Relaxed structures: Fm-3m TiC(100) on P213 CoSi(100)

10 cells of TiC(100) on 5 of CoSi(100), with [021] along [012]; the film is strained by +1.1% and +1.1% in the plane and −0.3% along its normal. The learned potential PET-MAD placed the film on the substrate, for up to three pairs of terminations. DFT then relaxed up to 6 Å on each side of the interface, with the rest of the substrate held and the rest of the film rigid, and the same atoms of each slab alone.

The interface (60 C, 60 Co, 60 Si and 60 Ti atoms), relaxed in r2SCAN+rVV10:
240
Lattice="4.3759 8.7518 0 -8.7518 4.3759 0 0 0 38.4" pbc="T T F"
Co 0.474 1.757 7.049
Si -1.705 2.561 6.982
Co -3.902 6.132 7.049
Co 0.473 6.132 7.049
Si -6.081 6.937 6.982
Si -1.705 6.937 6.982
Si 2.671 6.937 6.982
Co -3.902 10.508 7.049
Co 0.474 10.508 7.049
Si -1.705 11.313 6.982
Si -3.958 3.941 7.625
Si 0.418 3.941 7.625
Si -3.958 8.317 7.625
Si 0.418 8.317 7.625
Si -3.958 12.693 7.625
Co -6.108 4.793 7.858
Co -1.732 4.793 7.858
Co -6.108 9.169 7.858
Co -1.732 9.169 7.858
Co 2.644 9.169 7.858
Si -0.408 1.772 9.124
Co -2.637 2.651 9.137
Si -4.784 6.148 9.124
Si -0.408 6.148 9.124
Co -7.013 7.027 9.137
Co -2.637 7.027 9.137
Co 1.739 7.027 9.137
Si -4.784 10.524 9.124
Si -0.408 10.524 9.124
Co -2.637 11.402 9.137
Si -6.983 4.781 9.939
Si -2.607 4.781 9.939
Si 1.769 4.781 9.939
Si -2.607 9.157 9.939
Si 1.769 9.157 9.939
Co -4.836 3.902 10.018
Co -0.46 3.902 10.018
Co -4.836 8.278 10.018
Co -0.46 8.278 10.018
Co 3.916 8.278 10.018
Co 0.455 1.722 11.271
Si -1.78 2.591 11.311
Co -3.921 6.098 11.271
Co 0.455 6.098 11.271
Si -6.156 6.967 11.311
Si -1.78 6.967 11.311
Si 2.596 6.967 11.311
Co -3.921 10.474 11.271
Co 0.455 10.474 11.271
Si -1.78 11.343 11.311
Si -3.966 3.966 12.125
Si 0.41 3.966 12.125
Si -3.966 8.342 12.125
Si 0.41 8.342 12.125
Si -3.966 12.718 12.125
Co -6.108 4.832 12.171
Co -1.732 4.832 12.171
Co -6.108 9.207 12.171
Co -1.732 9.207 12.171
Co 2.644 9.207 12.171
Co -2.644 2.644 13.448
Co -7.019 7.019 13.448
Co -2.644 7.019 13.448
Co 1.732 7.019 13.448
Co -2.644 11.395 13.448
Si -0.41 1.778 13.493
Si -4.786 6.154 13.493
Si -0.41 6.154 13.493
Si -4.786 10.53 13.493
Si -0.41 10.53 13.493
Si -6.961 4.782 14.302
Si -2.596 4.762 14.321
Si 1.772 4.77 14.311
Co -4.828 8.293 14.343
Co 3.914 8.304 14.341
Si -2.594 9.149 14.309
Si 1.784 9.175 14.324
Co -4.812 3.9 14.368
Co -0.474 3.914 14.369
Co -0.457 8.298 14.365
Co 0.472 1.71 15.615
Co -3.901 6.055 15.595
Co 0.445 6.111 15.615
Si 2.6 6.969 15.64
Co -3.918 10.446 15.621
Si -6.121 6.952 15.698
Si -1.805 6.966 15.698
Co 0.485 10.52 15.658
Si -1.763 11.326 15.661
Si -1.768 2.614 15.805
Si 0.386 3.944 16.495
Co -6.043 4.814 16.471
Si -4.02 8.295 16.51
Si 0.442 8.379 16.479
Co -6.088 9.21 16.506
Si -4.029 12.703 16.458
Si -3.935 3.936 16.638
Co -1.801 4.816 16.628
Co -1.702 9.182 16.568
Co 2.632 9.24 16.587
Co 1.765 7.052 17.733
Co -2.678 11.332 17.717
Si -0.434 6.282 17.809
Co -2.753 7.046 17.837
Co -7.01 7.08 17.819
Si -0.329 10.545 17.87
Si -4.794 10.577 17.883
Si -7.136 4.837 18.305
Si 1.697 4.968 18.59
Si -2.634 9.145 18.645
Co -0.354 4.22 18.665
Si 1.761 9.062 18.727
Co -2.554 2.628 18.849
Co -5.17 3.789 18.79
Si -5.031 6.164 18.822
Co -0.433 8.318 18.818
Co 3.983 8.304 18.796
Co -4.919 8.534 18.799
Si -0.174 1.969 18.947
Si -2.562 5.019 18.864
C 0.682 5.087 20.436
C 1.062 8.304 20.446
C -1.864 8.763 20.409
C -5.812 3.09 20.652
C -2.378 5.585 20.725
Ti 2.488 6.509 20.671
Ti -0.616 6.812 20.711
Ti -6.743 7.752 20.747
C -4.972 9.095 20.678
Ti -0.152 10.133 20.709
Ti -3.265 10.514 20.733
C -4.564 12.212 20.698
C 0.238 2.076 20.82
C -2.779 2.581 20.776
Ti -7.17 4.744 20.847
C -5.363 6.093 20.754
Ti -3.634 7.384 20.789
Ti -1.49 0.837 20.914
Ti -1.087 3.81 20.911
Ti -4.096 4.344 20.919
C 2.429 6.497 22.781
C -0.598 6.936 22.796
C -3.64 7.401 22.849
C -6.735 7.819 22.843
Ti -4.98 9.131 22.821
C -0.184 10.005 22.825
C -3.22 10.446 22.805
C -1.506 0.79 22.916
Ti 0.283 2.125 22.928
Ti -2.816 2.555 22.926
Ti -5.858 3.007 22.894
C -1.034 3.877 22.919
C -4.104 4.323 22.93
C -7.169 4.741 22.884
Ti 0.726 5.18 22.901
Ti -2.337 5.64 22.922
Ti -5.41 6.081 22.9
Ti 1.113 8.239 22.868
Ti -1.903 8.709 22.866
Ti -4.565 12.185 22.874
Ti -1.488 0.805 25.034
C 0.269 2.121 25.034
C -2.799 2.56 25.027
C -5.86 3.001 25.011
Ti -1.041 3.876 25.045
Ti -4.109 4.319 25.042
Ti -7.172 4.748 25.032
C 0.714 5.194 24.991
C -2.349 5.636 25.019
C -5.414 6.078 25.02
Ti 2.463 6.496 25.013
Ti -0.6 6.946 25.025
Ti -3.668 7.39 25.017
Ti -6.718 7.816 25.02
C 1.133 8.248 24.987
C -1.914 8.697 24.979
C -4.979 9.136 24.995
Ti -0.176 10 25.019
Ti -3.24 10.44 25.015
C -4.55 12.179 25.005
C -1.481 0.813 27.173
Ti 0.269 2.129 27.166
Ti -2.794 2.566 27.166
Ti -5.857 3.004 27.166
C -1.043 3.876 27.173
C -4.106 4.313 27.173
C -7.169 4.751 27.173
Ti 0.707 5.192 27.166
Ti -2.357 5.629 27.166
Ti -5.42 6.067 27.166
C 2.458 6.501 27.173
C -0.606 6.939 27.173
C -3.669 7.377 27.173
C -6.732 7.814 27.173
Ti 1.144 8.255 27.166
Ti -1.919 8.693 27.166
Ti -4.982 9.13 27.166
C -0.168 10.002 27.173
C -3.231 10.44 27.173
Ti -4.545 12.193 27.166
Ti -1.481 0.816 29.301
C 0.268 2.126 29.316
C -2.796 2.563 29.316
C -5.859 3.001 29.316
Ti -1.044 3.879 29.301
Ti -4.107 4.316 29.301
Ti -7.17 4.754 29.301
C 0.705 5.189 29.316
C -2.358 5.626 29.316
C -5.421 6.064 29.316
Ti 2.457 6.504 29.301
Ti -0.606 6.942 29.301
Ti -3.669 7.379 29.301
Ti -6.732 7.817 29.301
C 1.143 8.252 29.316
C -1.92 8.689 29.316
C -4.983 9.127 29.316
Ti -0.168 10.005 29.301
Ti -3.232 10.442 29.301
C -4.546 12.19 29.316
Ti 0.268 2.127 31.379
Ti -2.795 2.565 31.379
Ti -5.858 3.002 31.379
Ti 0.706 5.19 31.379
Ti -2.357 5.628 31.379
Ti -5.42 6.065 31.379
Ti 1.144 8.253 31.379
Ti -1.92 8.691 31.379
Ti -4.983 9.128 31.379
Ti -4.545 12.191 31.379
C -1.482 0.813 31.475
C -1.044 3.876 31.475
C -4.107 4.314 31.475
C -7.17 4.751 31.475
C 2.457 6.502 31.475
C -0.607 6.939 31.475
C -3.67 7.377 31.475
C -6.733 7.814 31.475
C -0.169 10.002 31.475
C -3.232 10.44 31.475

The strained slab of Fm-3m TiC(100) alone (60 C and 60 Ti atoms), relaxed in r2SCAN+rVV10:
120
Lattice="4.3759 8.7518 0 -8.7518 4.3759 0 0 0 24" pbc="T T F"
C 0.281 2.119 6.608
C -2.782 2.557 6.608
C -5.845 2.994 6.608
C 0.719 5.182 6.608
C -2.345 5.62 6.608
C -5.408 6.057 6.608
C 1.156 8.245 6.608
C -1.907 8.683 6.608
C -4.97 9.12 6.608
C -4.532 12.184 6.608
Ti -1.469 0.807 6.707
Ti -1.031 3.87 6.707
Ti -4.094 4.308 6.707
Ti -7.157 4.745 6.707
Ti 2.47 6.496 6.707
Ti -0.594 6.934 6.707
Ti -3.657 7.371 6.707
Ti -6.72 7.809 6.707
Ti -0.156 9.997 6.707
Ti -3.219 10.434 6.707
C -1.469 0.807 8.767
Ti 0.281 2.12 8.793
Ti -2.782 2.558 8.793
Ti -5.845 2.995 8.793
C -1.031 3.87 8.767
C -4.094 4.308 8.767
C -7.158 4.745 8.767
Ti 0.719 5.183 8.793
Ti -2.344 5.621 8.793
Ti -5.407 6.058 8.793
C 2.469 6.496 8.767
C -0.594 6.933 8.767
C -3.657 7.371 8.767
C -6.72 7.808 8.767
Ti 1.157 8.246 8.793
Ti -1.907 8.684 8.793
Ti -4.97 9.121 8.793
C -0.156 9.996 8.767
C -3.219 10.434 8.767
Ti -4.532 12.184 8.793
Ti -1.469 0.807 10.931
C 0.282 2.119 10.914
C -2.782 2.557 10.914
C -5.845 2.995 10.914
Ti -1.031 3.87 10.931
Ti -4.094 4.308 10.931
Ti -7.157 4.745 10.931
C 0.719 5.183 10.914
C -2.344 5.62 10.914
C -5.407 6.058 10.914
Ti 2.47 6.496 10.931
Ti -0.594 6.933 10.931
Ti -3.657 7.371 10.931
Ti -6.72 7.808 10.931
C 1.157 8.246 10.914
C -1.906 8.683 10.914
C -4.969 9.121 10.914
Ti -0.156 9.996 10.931
Ti -3.219 10.434 10.931
C -4.532 12.184 10.914
C -1.468 0.805 13.08
Ti 0.282 2.121 13.074
Ti -2.781 2.559 13.074
Ti -5.845 2.996 13.074
C -1.031 3.868 13.08
C -4.094 4.306 13.08
C -7.157 4.743 13.08
Ti 0.719 5.184 13.074
Ti -2.344 5.622 13.074
Ti -5.407 6.059 13.074
C 2.47 6.494 13.08
C -0.593 6.931 13.08
C -3.656 7.369 13.08
C -6.719 7.806 13.08
Ti 1.157 8.247 13.074
Ti -1.906 8.685 13.074
Ti -4.969 9.123 13.074
C -0.155 9.994 13.08
C -3.218 10.432 13.08
Ti -4.532 12.186 13.074
Ti -1.469 0.808 15.209
C 0.28 2.118 15.224
C -2.783 2.556 15.224
C -5.846 2.993 15.224
Ti -1.031 3.871 15.209
Ti -4.094 4.309 15.209
Ti -7.157 4.746 15.209
C 0.718 5.181 15.224
C -2.345 5.619 15.224
C -5.408 6.056 15.224
Ti 2.47 6.497 15.209
Ti -0.593 6.934 15.209
Ti -3.656 7.372 15.209
Ti -6.72 7.809 15.209
C 1.156 8.244 15.224
C -1.908 8.682 15.224
C -4.971 9.119 15.224
Ti -0.156 9.997 15.209
Ti -3.219 10.435 15.209
C -4.533 12.182 15.224
Ti 0.281 2.119 17.287
Ti -2.782 2.557 17.287
Ti -5.845 2.995 17.287
Ti 0.719 5.183 17.287
Ti -2.345 5.62 17.287
Ti -5.408 6.058 17.287
Ti 1.156 8.246 17.287
Ti -1.907 8.683 17.287
Ti -4.97 9.121 17.287
Ti -4.532 12.184 17.287
C -1.469 0.805 17.383
C -1.031 3.869 17.383
C -4.095 4.306 17.383
C -7.158 4.744 17.383
C 2.469 6.494 17.383
C -0.594 6.932 17.383
C -3.657 7.369 17.383
C -6.72 7.807 17.383
C -0.156 9.995 17.383
C -3.219 10.432 17.383
